Relaxed point defects in Zn2SiTe4 (I-4)

Each is one defect in a periodic cell, named by the atoms that it adds and removes. Nearby atoms may have rearranged, and its site needn't be the most stable one. Unless it was free, the lattice is the bulk crystal's, which may come from another functional.

One Te vacancy (Si8Te31Zn16, charge +2), relaxed in r2SCAN+rVV10:
55
Lattice="-11.7311 0 0 0 -11.7311 0 -5.8656 -5.8656 11.8372" pbc="T T T"
Si -2.945 -8.827 0.033
Zn -11.679 -5.849 0.033
Zn -5.868 -5.841 0.028
Si -2.977 -2.911 0.035
Te -7.496 -1.399 1.543
Te -10.056 -10.367 1.559
Te -4.22 -10.362 1.598
Te -7.513 -7.278 1.559
Te -1.659 -7.258 1.554
Te -10.002 -4.469 1.578
Te -4.212 -4.474 1.598
Te -1.638 -1.389 1.552
Zn -11.709 -8.814 2.819
Zn -11.766 -3.004 2.845
Zn -5.885 -8.819 2.929
Zn -5.873 -2.927 2.933
Te -10.279 -13.01 4.334
Te -13.324 -10.312 4.349
Te -10.299 -7.121 4.29
Te -13.271 -4.556 4.349
Te -4.375 -13.007 4.374
Te -7.442 -10.454 4.358
Te -4.394 -7.146 4.361
Te -7.386 -4.543 4.367
Si -12.131 -12.021 5.607
Zn -8.421 -8.368 5.564
Si -5.881 -11.712 5.942
Si -11.767 -5.863 5.925
Si -5.837 -5.79 5.943
Zn -8.873 -2.966 5.908
Zn -2.98 -2.956 5.892
Zn -3.038 -8.722 5.993
Te -7.187 -13.288 7.438
Te -13.022 -13.265 7.529
Te -4.619 -10.199 7.518
Te -12.938 -7.494 7.477
Te -7.109 -7.327 7.525
Te -10.476 -4.351 7.485
Te -4.504 -4.344 7.53
Zn -14.714 -11.719 8.902
Zn -14.563 -5.914 8.856
Zn -8.835 -5.851 8.899
Zn -8.415 -11.995 9.305
Te -13.122 -10.119 10.249
Te -10.336 -7.537 10.242
Te -7.298 -15.959 10.292
Te -13.135 -15.935 10.278
Te -16.208 -13.371 10.285
Te -10.33 -13.368 10.298
Te -7.229 -9.998 10.329
Te -16.137 -7.481 10.256
Si -14.672 -14.664 11.836
Si -14.631 -8.794 11.814
Zn -17.578 -5.873 11.81
Zn -11.709 -5.875 11.807

One Te vacancy (Si8Te31Zn16, charge -2), relaxed in r2SCAN+rVV10:
55
Lattice="-11.7311 0 0 0 -11.7311 0 -5.8656 -5.8656 11.8372" pbc="T T T"
Te -4.231 -10.211 1.5
Te -7.493 -7.268 1.537
Te -10.001 -4.434 1.549
Te -7.455 -1.353 1.544
Te -10.084 -10.3 1.556
Te -1.558 -7.199 1.55
Te -4.223 -4.455 1.558
Te -1.64 -1.407 1.559
Zn -11.718 -2.965 2.92
Zn -11.72 -8.76 3.027
Zn -5.959 -8.843 3.035
Zn -5.896 -2.953 2.958
Te -13.424 -10.412 4.163
Te -4.331 -13.074 4.34
Te -10.299 -13.018 4.313
Te -13.134 -4.682 4.345
Te -4.422 -7.135 4.366
Te -7.424 -4.553 4.393
Te -7.449 -10.458 4.457
Te -10.089 -7.725 4.874
Si -11.733 -11.43 5.799
Zn -2.949 -8.796 5.841
Zn -14.491 -14.639 5.873
Zn -8.817 -14.57 5.903
Si -5.878 -11.778 5.884
Si -11.629 -6.005 5.945
Si -5.867 -5.813 5.992
Zn -9.961 -10.036 6.723
Te -12.897 -13.119 7.387
Te -4.571 -10.223 7.426
Te -4.448 -4.261 7.422
Te -7.186 -13.198 7.516
Te -13.022 -7.466 7.491
Te -7.065 -7.349 7.515
Te -10.428 -4.358 7.46
Zn -8.865 -11.238 8.516
Zn -14.62 -11.727 8.785
Zn -14.634 -5.855 8.841
Zn -8.724 -5.846 8.822
Te -10.177 -13.173 10.141
Te -13.125 -15.916 10.244
Te -16.15 -13.324 10.235
Te -13.106 -10.101 10.241
Te -10.277 -7.483 10.227
Te -7.279 -15.927 10.292
Te -7.243 -10.039 10.301
Te -16.153 -7.475 10.252
Zn -17.589 -17.579 11.825
Zn -11.676 -17.561 11.786
Si -14.662 -14.646 11.818
Si -8.779 -14.53 11.785
Zn -11.69 -11.759 11.787
Zn -17.531 -11.674 11.805
Si -14.596 -8.752 11.813
Si -8.792 -8.786 11.825

One Te vacancy (Si8Te31Zn16, charge +1, atomic moments summing to 0.5 μB), relaxed in r2SCAN+rVV10:
55
Lattice="-11.7311 0 0 0 -11.7311 0 -5.8656 -5.8656 11.8372" pbc="T T T"
Si -8.821 -8.807 0.001
Si -2.957 -8.829 0.022
Zn -11.693 -5.867 0.025
Zn -5.878 -5.841 0.013
Si -2.974 -2.913 0.029
Te -7.518 -7.279 1.549
Te -1.668 -7.268 1.545
Te -7.509 -1.406 1.542
Te -10.077 -10.354 1.576
Te -4.227 -10.372 1.582
Te -10.045 -4.46 1.573
Te -4.213 -4.478 1.589
Te -1.642 -1.399 1.556
Zn -11.782 -8.848 2.892
Zn -5.882 -8.82 2.921
Zn -11.745 -2.954 2.925
Zn -5.883 -2.936 2.931
Te -7.437 -10.451 4.346
Te -10.317 -7.127 4.29
Te -13.277 -4.56 4.344
Te -10.281 -13.014 4.355
Te -4.387 -13.014 4.366
Te -13.299 -10.416 4.355
Te -4.393 -7.162 4.356
Te -7.388 -4.557 4.366
Zn -8.46 -8.397 5.568
Zn -2.938 -14.644 5.905
Si -11.788 -11.701 5.931
Si -5.873 -11.698 5.938
Zn -2.962 -8.778 5.912
Si -11.772 -5.852 5.927
Si -5.844 -5.818 5.933
Zn -8.876 -2.929 5.869
Te -7.18 -13.279 7.433
Te -13.029 -13.266 7.496
Te -4.603 -10.18 7.499
Te -12.946 -7.486 7.47
Te -7.127 -7.355 7.517
Te -10.473 -4.336 7.473
Te -4.513 -4.349 7.494
Zn -14.689 -11.751 8.848
Zn -14.584 -5.915 8.84
Zn -8.846 -5.856 8.875
Zn -8.451 -11.997 9.276
Te -13.148 -10.12 10.245
Te -10.337 -7.542 10.234
Te -13.154 -15.957 10.284
Te -7.309 -15.971 10.284
Te -16.199 -13.367 10.274
Te -10.354 -13.383 10.281
Te -7.244 -10.013 10.311
Te -16.147 -7.481 10.26
Si -14.648 -8.802 11.819
Zn -17.581 -5.872 11.824
Zn -11.729 -5.891 11.804

One Te vacancy (Si8Te31Zn16, charge -1, atomic moments summing to 0.5 μB), relaxed in r2SCAN+rVV10:
55
Lattice="-11.7311 0 0 0 -11.7311 0 -5.8656 -5.8656 11.8372" pbc="T T T"
Te -10.073 -10.309 1.547
Te -4.226 -10.209 1.517
Te -7.511 -7.254 1.544
Te -10.035 -4.425 1.524
Te -7.463 -1.359 1.541
Te -1.648 -1.395 1.55
Te -1.562 -7.2 1.57
Te -4.21 -4.457 1.557
Zn -11.744 -2.962 2.905
Zn -5.878 -2.945 2.945
Zn -11.682 -8.759 3.004
Zn -5.956 -8.816 3.021
Te -4.313 -13.064 4.347
Te -10.276 -13.03 4.307
Te -13.314 -10.421 4.265
Te -13.138 -4.679 4.348
Te -4.405 -7.14 4.367
Te -7.411 -4.558 4.37
Te -7.442 -10.457 4.45
Te -10.073 -7.685 4.853
Zn -8.819 -14.615 5.878
Si -5.858 -11.759 5.878
Si -11.668 -11.543 5.865
Zn -2.944 -8.789 5.867
Zn -14.503 -2.927 5.881
Si -11.633 -5.988 5.957
Si -5.878 -5.832 5.975
Zn -9.827 -9.975 6.568
Te -12.893 -13.156 7.441
Te -4.571 -10.219 7.438
Te -4.488 -4.26 7.422
Te -7.227 -13.178 7.482
Te -13.026 -7.444 7.502
Te -7.086 -7.368 7.512
Te -10.422 -4.35 7.468
Zn -8.877 -11.345 8.558
Zn -14.628 -11.721 8.806
Zn -14.652 -5.837 8.849
Zn -8.726 -5.846 8.829
Te -13.135 -15.906 10.247
Te -16.163 -13.325 10.229
Te -10.223 -13.205 10.166
Te -13.107 -10.092 10.237
Te -16.166 -7.476 10.245
Te -10.301 -7.464 10.224
Te -7.281 -15.921 10.29
Te -7.287 -10.02 10.262
Zn -5.859 -17.577 11.819
Zn -11.69 -17.545 11.796
Si -14.668 -14.634 11.818
Si -8.765 -14.534 11.8
Zn -17.562 -11.679 11.787
Zn -11.711 -11.74 11.805
Si -8.819 -8.768 11.82
Si -14.605 -8.748 11.804

One Zn vacancy (Si8Te32Zn15, charge -2), relaxed in r2SCAN+rVV10:
55
Lattice="-11.7311 0 0 0 -11.7311 0 -5.8656 -5.8656 11.8372" pbc="T T T"
Si -8.817 -8.812 0.083
Si -2.935 -2.919 0.076
Te -10.088 -10.365 1.518
Te -4.214 -10.314 1.548
Te -1.641 -7.292 1.522
Te -10.077 -4.456 1.547
Te -7.501 -1.431 1.523
Te -1.637 -1.382 1.496
Te -7.482 -7.236 1.559
Te -4.235 -4.508 1.576
Zn -11.667 -8.817 2.858
Zn -5.885 -8.816 2.92
Zn -11.798 -2.921 2.855
Zn -5.851 -2.929 2.919
Te -10.255 -13.059 4.35
Te -4.35 -13.005 4.344
Te -7.405 -10.452 4.332
Te -13.228 -10.394 4.337
Te -13.243 -4.57 4.345
Te -4.376 -7.191 4.381
Te -10.24 -7.149 4.359
Te -7.374 -4.54 4.369
Zn -8.804 -14.65 5.935
Si -11.741 -11.727 5.901
Si -5.877 -11.729 5.928
Zn -14.65 -8.804 5.94
Zn -8.793 -8.791 5.882
Si -11.743 -5.861 5.931
Si -5.873 -5.864 5.936
Zn -2.936 -2.932 5.883
Te -13.031 -13.253 7.47
Te -7.131 -13.291 7.513
Te -10.413 -10.23 7.457
Te -4.589 -10.195 7.501
Te -13.006 -7.396 7.506
Te -7.178 -7.384 7.49
Te -10.432 -4.354 7.489
Te -4.537 -4.366 7.478
Zn -8.792 -11.764 8.883
Zn -14.667 -11.722 8.886
Zn -14.69 -5.935 8.949
Zn -8.768 -5.818 8.948
Te -7.242 -15.995 10.349
Te -13.18 -15.948 10.304
Te -16.156 -13.368 10.29
Te -10.349 -13.349 10.271
Te -13.135 -10.105 10.281
Te -7.323 -10.093 10.298
Te -16.235 -7.454 10.35
Te -10.303 -7.512 10.284
Si -8.781 -14.686 11.762
Zn -11.726 -11.722 11.824
Zn -5.858 -11.726 11.818
Si -14.707 -8.777 11.764
Zn -11.722 -5.861 11.818

One Si vacancy (Si7Te32Zn16, charge -4), relaxed in r2SCAN+rVV10:
55
Lattice="-11.7311 0 0 0 -11.7311 0 -5.8656 -5.8656 11.8372" pbc="T T T"
Zn -5.851 -11.712 0.003
Si -8.829 -8.821 0.015
Zn -11.726 -5.858 0.008
Si -2.929 -2.914 0.008
Zn -11.734 -11.731 0.055
Te -7.472 -7.302 1.545
Te -1.64 -7.265 1.544
Te -10.106 -10.317 1.627
Te -4.188 -10.335 1.576
Te -10.058 -4.494 1.554
Te -4.262 -4.451 1.552
Te -7.503 -1.405 1.551
Te -1.621 -1.448 1.61
Zn -5.844 -8.835 2.979
Zn -11.599 -2.919 3.046
Zn -5.891 -2.914 2.987
Zn -11.866 -8.849 3.059
Te -10.337 -12.965 4.421
Te -4.351 -13.028 4.368
Te -7.401 -10.42 4.361
Te -4.35 -7.19 4.394
Te -10.23 -7.147 4.363
Te -13.257 -4.568 4.36
Te -7.395 -4.553 4.381
Te -13.12 -10.519 4.461
Zn -8.878 -14.53 5.778
Zn -14.58 -8.937 5.791
Si -5.881 -11.73 5.917
Si -11.746 -5.866 5.922
Si -5.866 -5.862 5.912
Zn -14.559 -14.604 6.022
Zn -8.884 -8.832 6.017
Te -12.995 -13.208 7.425
Te -10.457 -10.208 7.422
Te -7.165 -13.255 7.473
Te -4.582 -10.218 7.465
Te -13.017 -7.418 7.482
Te -7.133 -7.396 7.469
Te -10.45 -4.321 7.457
Te -4.573 -4.335 7.453
Zn -8.816 -11.564 8.74
Zn -14.674 -11.902 8.756
Zn -8.835 -5.891 8.807
Zn -14.633 -5.845 8.818
Te -10.281 -13.314 10.198
Te -13.22 -10.141 10.231
Te -7.333 -16.002 10.297
Te -13.148 -15.946 10.288
Te -16.23 -13.387 10.305
Te -7.26 -10.082 10.313
Te -16.16 -7.456 10.285
Te -10.332 -7.493 10.277
Si -8.83 -14.629 11.826
Zn -11.733 -11.734 11.767
Si -14.658 -8.812 11.835

One Si vacancy (Si7Te32Zn16, charge -2, atomic moments summing to 1.2 μB), relaxed in r2SCAN+rVV10:
55
Lattice="-11.7311 0 0 0 -11.7311 0 -5.8656 -5.8656 11.8372" pbc="T T T"
Zn -11.734 -11.72 0.023
Zn -5.881 -11.728 0.026
Si -8.829 -8.801 0.014
Si -2.928 -2.921 0.011
Te -1.651 -7.26 1.525
Te -10.083 -4.495 1.535
Te -10.127 -10.301 1.606
Te -4.186 -10.341 1.575
Te -7.482 -7.293 1.55
Te -4.24 -4.449 1.564
Te -7.553 -1.414 1.577
Te -1.597 -1.444 1.593
Zn -11.857 -8.805 3.031
Zn -5.872 -8.849 2.959
Zn -11.619 -2.941 3.037
Zn -5.851 -2.889 2.968
Te -10.221 -7.116 4.337
Te -13.26 -4.587 4.342
Te -7.361 -4.556 4.35
Te -4.318 -12.984 4.364
Te -7.429 -10.45 4.361
Te -4.362 -7.195 4.364
Te -10.409 -13.054 4.609
Te -12.962 -10.423 4.675
Zn -14.614 -8.851 5.849
Zn -8.813 -2.91 5.847
Si -5.877 -11.728 5.921
Si -11.742 -5.865 5.923
Si -5.862 -5.872 5.905
Zn -14.589 -14.63 5.954
Zn -8.873 -8.801 5.952
Te -12.926 -13.333 7.422
Te -10.555 -10.13 7.385
Te -4.584 -4.327 7.445
Te -7.158 -13.253 7.488
Te -4.567 -10.22 7.471
Te -13.033 -7.371 7.507
Te -7.139 -7.414 7.462
Te -10.423 -4.36 7.477
Zn -14.6 -11.851 8.709
Zn -8.886 -11.614 8.681
Zn -8.81 -5.904 8.841
Zn -14.67 -5.83 8.85
Te -10.304 -13.328 10.216
Te -13.188 -10.125 10.238
Te -13.158 -15.952 10.303
Te -7.312 -15.982 10.278
Te -16.172 -13.364 10.253
Te -7.321 -10.098 10.261
Te -16.18 -7.471 10.276
Te -10.335 -7.5 10.287
Si -8.827 -14.641 11.814
Zn -11.73 -11.729 11.789
Zn -5.873 -11.73 11.791
Si -14.673 -8.818 11.823

One Si vacancy (Si7Te32Zn16, charge -3, atomic moments summing to 0.6 μB), relaxed in r2SCAN+rVV10:
55
Lattice="-11.7311 0 0 0 -11.7311 0 -5.8656 -5.8656 11.8372" pbc="T T T"
Zn -11.742 -11.723 0.038
Si -8.84 -8.821 0.023
Si -8.803 -2.944 0.008
Te -10.094 -4.504 1.53
Te -4.251 -4.459 1.545
Te -10.113 -10.327 1.627
Te -4.192 -10.341 1.562
Te -7.484 -7.3 1.552
Te -1.656 -7.284 1.554
Te -1.608 -1.466 1.588
Te -7.5 -1.406 1.562
Zn -5.849 -8.836 2.963
Zn -11.61 -2.938 3.047
Zn -5.838 -2.891 2.981
Zn -11.854 -8.843 3.054
Te -10.23 -7.105 4.342
Te -10.246 -13.023 4.379
Te -4.307 -12.984 4.38
Te -7.402 -10.425 4.355
Te -4.329 -7.204 4.376
Te -13.274 -4.551 4.369
Te -7.347 -4.556 4.36
Te -12.888 -10.483 4.719
Zn -8.848 -14.59 5.791
Zn -14.582 -8.902 5.837
Si -5.872 -11.717 5.921
Zn -8.858 -8.794 5.946
Si -5.846 -5.88 5.901
Si -11.752 -5.844 5.922
Zn -14.542 -14.584 6.037
Te -10.537 -10.127 7.366
Te -4.585 -4.331 7.444
Te -7.174 -13.252 7.465
Te -12.977 -13.213 7.487
Te -4.577 -10.215 7.479
Te -13.035 -7.364 7.504
Te -7.141 -7.4 7.466
Te -10.446 -4.319 7.46
Zn -8.899 -11.625 8.674
Zn -14.683 -11.895 8.787
Zn -8.834 -5.884 8.807
Zn -14.67 -5.823 8.854
Te -10.332 -13.336 10.2
Te -13.23 -10.132 10.24
Te -10.335 -7.516 10.247
Te -13.156 -15.956 10.308
Te -7.33 -15.993 10.282
Te -16.242 -13.407 10.297
Te -7.328 -10.12 10.263
Te -16.179 -7.467 10.291
Si -8.837 -14.633 11.811
Zn -11.753 -11.73 11.775
Zn -5.894 -11.744 11.818
Si -8.803 -8.79 11.832
Zn -11.736 -5.886 11.829

One Si vacancy (Si7Te32Zn16, charge -1, atomic moments summing to 0.6 μB), relaxed in r2SCAN+rVV10:
55
Lattice="-11.7311 0 0 0 -11.7311 0 -5.8656 -5.8656 11.8372" pbc="T T T"
Zn -0.023 -11.715 0.004
Si -8.853 -8.799 0.045
Zn -5.92 -0.025 -0.001
Te -4.217 -10.368 1.548
Te -10.141 -4.53 1.475
Te -4.227 -4.469 1.541
Te -1.61 -1.466 1.549
Te -10.129 -10.342 1.623
Te -7.509 -7.285 1.579
Te -1.65 -7.335 1.577
Te -7.553 -1.444 1.579
Zn -5.859 -8.84 2.941
Zn -11.641 -2.973 2.983
Zn -5.79 -2.876 2.954
Zn -11.76 -8.812 3.107
Te -10.205 -7.02 4.325
Te -13.283 -4.552 4.347
Te -7.283 -4.586 4.313
Te -4.277 -12.943 4.378
Te -7.417 -10.428 4.359
Te -4.286 -7.255 4.374
Te -10.268 -13.132 4.465
Te -12.614 -10.426 5.046
Zn -8.76 -2.979 5.818
Si -5.867 -11.705 5.92
Zn -8.806 -8.7 5.874
Si -5.809 -5.906 5.889
Si -11.753 -5.801 5.928
Zn -14.579 -14.604 5.99
Zn -14.532 -8.834 5.968
Te -10.659 -9.965 7.259
Te -4.617 -4.3 7.428
Te -12.935 -13.328 7.495
Te -7.198 -13.232 7.462
Te -4.547 -10.226 7.485
Te -7.125 -7.409 7.472
Te -10.399 -4.325 7.469
Te -13.051 -7.247 7.567
Zn -9.025 -11.681 8.591
Zn -14.633 -11.872 8.772
Zn -8.816 -5.899 8.834
Zn -14.752 -5.771 8.897
Te -10.366 -13.353 10.227
Te -13.205 -10.129 10.244
Te -7.417 -10.148 10.177
Te -10.359 -7.517 10.246
Te -7.324 -15.975 10.264
Te -13.191 -15.95 10.325
Te -16.211 -13.401 10.266
Te -16.214 -7.484 10.272
Si -8.841 -14.659 11.812
Zn -5.955 -11.767 11.756
Zn -11.765 -11.731 11.807
Si -14.699 -8.828 11.817
Si -8.816 -8.804 11.808

One interstitial Te atom (Si8Te33Zn16, charge -2), loosely relaxed in r2SCAN+rVV10:
57
Lattice="-11.7311 0 0 0 -11.7311 0 -5.8656 -5.8656 11.8372" pbc="T T T"
Si -8.749 -8.826 0.008
Si -3.038 -8.813 -0.001
Zn -5.845 -5.776 0.007
Zn -0.081 -11.703 0.129
Si -2.557 -3.042 0.066
Si -8.562 -2.782 0.1
Te -11.919 -3.912 0.891
Te -1.706 -7.27 1.43
Te -7.533 -7.232 1.536
Te -7.241 -1.146 1.474
Te -10.076 -10.297 1.598
Te -4.381 -10.221 1.561
Te -4.193 -4.441 1.559
Te -1.94 -0.956 1.699
Te -9.231 -4.19 1.993
Zn -11.75 -8.712 2.873
Zn -5.791 -2.847 2.862
Zn -5.972 -8.725 2.997
Zn -12.271 -2.654 3.14
Te -10.308 -13.124 4.273
Te -13.307 -10.32 4.28
Te -7.193 -4.608 4.329
Te -7.441 -10.425 4.386
Te -4.319 -7.248 4.411
Te -10.292 -7.071 4.367
Te -4.351 -13.009 4.462
Te -13.444 -4.553 4.52
Si -11.802 -11.711 5.785
Zn -8.81 -3.06 5.757
Zn -8.839 -8.747 5.908
Si -5.919 -11.726 5.959
Zn -14.623 -8.832 6
Si -5.772 -5.901 5.983
Si -11.817 -5.831 5.985
Zn -3.034 -14.648 6.107
Te -10.531 -10.223 7.347
Te -7.212 -13.403 7.366
Te -13.006 -13.207 7.473
Te -4.583 -10.205 7.517
Te -7.118 -7.43 7.479
Te -10.395 -4.36 7.47
Te -13 -7.408 7.581
Te -4.606 -4.412 7.637
Zn -9.065 -12 8.561
Zn -14.624 -11.671 8.892
Zn -8.758 -5.909 8.868
Zn -14.692 -5.951 9.009
Te -7.561 -10.345 9.739
Te -13.135 -15.967 10.224
Te -16.087 -13.409 10.205
Te -13.094 -10.016 10.25
Te -7.326 -15.935 10.305
Te -10.454 -13.407 10.275
Te -10.116 -7.603 10.288
Te -16.204 -7.51 10.442
Zn -6.219 -11.966 11.331
Zn -11.513 -5.839 11.636

One interstitial Te atom (Si8Te33Zn16, charge -1, atomic moments summing to 0.5 μB), loosely relaxed in r2SCAN+rVV10:
57
Lattice="-11.7311 0 0 0 -11.7311 0 -5.8656 -5.8656 11.8372" pbc="T T T"
Si -3.042 -8.851 0.002
Zn -5.833 -5.802 0.012
Si -2.661 -2.993 0.029
Zn -11.764 -11.706 0.092
Si -8.536 -2.767 0.075
Te -11.813 -4.048 0.909
Te -1.715 -7.309 1.436
Te -7.549 -7.228 1.528
Te -7.247 -1.168 1.508
Te -10.055 -10.302 1.583
Te -4.377 -10.259 1.574
Te -4.18 -4.434 1.564
Te -1.888 -1.027 1.653
Te -9.278 -4.16 1.998
Zn -11.727 -8.722 2.868
Zn -5.764 -2.841 2.907
Zn -5.99 -8.748 2.976
Zn -12.238 -2.687 3.171
Te -10.297 -13.102 4.306
Te -13.278 -10.346 4.265
Te -10.286 -7.052 4.347
Te -7.456 -10.428 4.384
Te -4.344 -7.228 4.357
Te -7.205 -4.551 4.385
Te -4.335 -12.988 4.478
Te -13.453 -4.559 4.52
Si -11.788 -11.696 5.817
Zn -8.816 -3.005 5.833
Zn -14.648 -8.825 5.935
Zn -8.843 -8.727 5.886
Si -5.921 -11.706 5.96
Si -5.777 -5.906 5.963
Si -11.812 -5.833 5.974
Zn -14.754 -14.638 6.114
Te -7.211 -13.336 7.429
Te -10.522 -10.182 7.364
Te -12.996 -13.197 7.488
Te -4.579 -10.187 7.502
Te -13.028 -7.421 7.537
Te -7.132 -7.416 7.464
Te -10.418 -4.353 7.48
Te -4.628 -4.404 7.616
Zn -9.075 -11.934 8.632
Zn -14.632 -11.662 8.883
Zn -8.767 -5.897 8.854
Zn -14.708 -5.955 8.965
Te -7.529 -10.283 9.831
Te -13.148 -15.988 10.213
Te -16.087 -13.438 10.163
Te -7.324 -15.95 10.3
Te -10.449 -13.422 10.28
Te -13.083 -10.037 10.258
Te -10.175 -7.574 10.261
Te -16.189 -7.542 10.427
Zn -6.216 -12.062 11.33
Zn -11.551 -5.834 11.658
Si -14.616 -14.691 11.823

One interstitial Zn atom (Si8Te32Zn17, charge +2), relaxed in r2SCAN+rVV10:
57
Lattice="-11.7311 0 0 0 -11.7311 0 -5.8656 -5.8656 11.8372" pbc="T T T"
Si -8.822 -8.816 0
Te -1.447 -7.382 1.448
Te -4.414 -4.358 1.448
Te -7.517 -1.371 1.54
Te -10.069 -10.368 1.573
Te -4.197 -10.356 1.581
Te -7.547 -7.273 1.557
Te -10.042 -4.47 1.577
Te -1.656 -1.394 1.567
Zn -5.939 -8.875 2.843
Zn -11.66 -2.87 2.855
Zn -2.929 -5.869 2.956
Zn -5.946 -2.838 3.039
Zn -11.654 -8.891 3.051
Te -7.391 -4.575 4.338
Te -10.205 -13.024 4.367
Te -4.358 -12.986 4.371
Te -13.249 -10.469 4.365
Te -7.407 -10.429 4.357
Te -10.213 -7.148 4.359
Te -4.446 -7.342 4.48
Te -13.154 -4.39 4.48
Zn -8.794 -14.662 5.918
Si -11.713 -11.741 5.938
Si -5.896 -11.716 5.935
Zn -8.78 -8.788 5.924
Zn -2.998 -14.55 6.008
Zn -14.585 -8.903 6.006
Si -11.713 -5.933 5.972
Si -5.891 -5.8 5.958
Te -12.987 -13.254 7.528
Te -7.144 -13.28 7.494
Te -10.435 -10.191 7.478
Te -4.596 -10.215 7.509
Te -13.016 -7.421 7.53
Te -7.128 -7.387 7.492
Te -10.448 -4.349 7.475
Te -4.569 -4.324 7.505
Zn -8.8 -11.737 8.832
Zn -14.667 -11.736 8.863
Zn -14.664 -5.866 8.89
Zn -8.796 -5.867 8.859
Te -16.178 -13.383 10.242
Te -10.326 -13.356 10.247
Te -13.153 -15.952 10.281
Te -7.307 -15.948 10.283
Te -13.176 -10.07 10.253
Te -7.292 -10.098 10.258
Te -16.195 -7.492 10.271
Te -10.308 -7.505 10.261
Zn -11.845 -11.805 11.734
Zn -17.484 -11.647 11.743
Zn -5.863 -17.584 11.824
Si -8.866 -14.689 11.809
Si -14.668 -8.776 11.834
Si -8.754 -8.765 11.801
Zn -11.722 -5.863 11.811

One interstitial Si atom (Si9Te32Zn16, charge +4), relaxed in r2SCAN+rVV10:
57
Lattice="-11.7311 0 0 0 -11.7311 0 -5.8656 -5.8656 11.8372" pbc="T T T"
Te -1.451 -7.368 1.49
Te -4.413 -4.366 1.481
Te -7.489 -1.364 1.538
Te -10.094 -10.377 1.566
Te -4.196 -10.373 1.579
Te -7.58 -7.281 1.571
Te -10.01 -4.463 1.592
Te -1.669 -1.381 1.566
Zn -5.971 -8.916 2.775
Zn -11.639 -2.837 2.784
Si -2.928 -5.867 2.946
Zn -11.602 -8.92 3.137
Zn -5.989 -2.805 3.129
Te -13.241 -10.507 4.345
Te -7.419 -4.586 4.336
Te -10.199 -13.052 4.366
Te -4.36 -12.943 4.353
Te -7.414 -10.405 4.366
Te -10.176 -7.14 4.364
Te -4.405 -7.328 4.452
Te -13.187 -4.411 4.457
Zn -8.809 -14.671 5.94
Si -11.703 -11.761 5.933
Si -5.903 -11.696 5.935
Zn -3.071 -14.484 6.034
Zn -14.507 -8.971 6.032
Zn -8.762 -8.785 5.954
Si -11.7 -6.01 5.999
Si -5.898 -5.728 5.978
Te -12.987 -13.276 7.52
Te -7.139 -13.281 7.483
Te -10.443 -10.192 7.47
Te -4.598 -10.187 7.502
Te -7.082 -7.371 7.492
Te -10.493 -4.359 7.476
Te -4.559 -4.304 7.536
Te -13.029 -7.441 7.565
Zn -8.795 -11.733 8.795
Zn -14.668 -11.733 8.858
Zn -14.669 -5.866 8.929
Zn -8.792 -5.862 8.853
Te -16.194 -13.384 10.248
Te -10.343 -13.341 10.222
Te -7.267 -10.107 10.233
Te -13.143 -15.938 10.276
Te -7.31 -15.915 10.284
Te -13.168 -10.069 10.263
Te -16.211 -7.506 10.27
Te -10.301 -7.535 10.252
Zn -11.913 -11.869 11.711
Zn -17.416 -11.581 11.718
Si -14.699 -14.697 11.832
Si -8.933 -14.704 11.778
Si -14.662 -8.758 11.835
Si -8.694 -8.753 11.769
Zn -11.717 -5.87 11.783
Zn -5.875 -5.852 11.806

One interstitial Si atom (Si9Te32Zn16, charge +3, atomic moments summing to 0.6 μB), relaxed in r2SCAN+rVV10:
57
Lattice="-11.7311 0 0 0 -11.7311 0 -5.8656 -5.8656 11.8372" pbc="T T T"
Si -8.794 -2.907 0.007
Te -1.406 -7.445 1.348
Te -4.421 -4.367 1.472
Te -10.077 -10.381 1.569
Te -4.189 -10.364 1.57
Te -7.568 -7.276 1.557
Te -10.032 -4.474 1.584
Te -7.499 -1.376 1.552
Te -1.663 -1.389 1.571
Zn -5.96 -8.901 2.789
Zn -11.628 -2.833 2.82
Si -2.851 -5.883 2.968
Zn -11.634 -8.906 3.078
Zn -5.969 -2.825 3.111
Te -7.421 -4.579 4.349
Te -10.187 -13.018 4.374
Te -4.362 -12.954 4.37
Te -13.254 -10.477 4.351
Te -7.411 -10.41 4.358
Te -10.226 -7.125 4.352
Te -4.476 -7.338 4.489
Te -13.138 -4.286 4.552
Zn -8.811 -14.663 5.941
Si -11.714 -11.74 5.932
Si -5.906 -11.695 5.939
Zn -8.789 -8.774 5.919
Zn -14.56 -8.928 6.02
Si -11.714 -5.941 5.994
Si -5.921 -5.768 5.984
Zn -3.061 -14.47 6.07
Te -12.972 -13.251 7.542
Te -7.142 -13.276 7.49
Te -10.44 -10.185 7.467
Te -4.598 -10.198 7.511
Te -13.027 -7.422 7.541
Te -7.115 -7.402 7.485
Te -10.462 -4.353 7.498
Te -4.575 -4.32 7.529
Zn -8.797 -11.728 8.808
Zn -8.806 -5.9 8.845
Zn -14.661 -11.727 8.863
Zn -14.669 -5.869 8.913
Te -16.171 -13.388 10.231
Te -10.333 -13.36 10.208
Te -7.277 -10.092 10.237
Te -13.144 -15.953 10.279
Te -7.317 -15.982 10.25
Te -13.167 -10.077 10.272
Te -16.196 -7.505 10.279
Te -10.313 -7.532 10.272
Si -8.893 -14.729 11.747
Zn -11.869 -11.861 11.716
Zn -17.428 -11.606 11.695
Si -14.692 -14.697 11.832
Si -8.723 -8.771 11.795
Zn -11.721 -5.872 11.807
Zn -5.87 -5.861 11.816
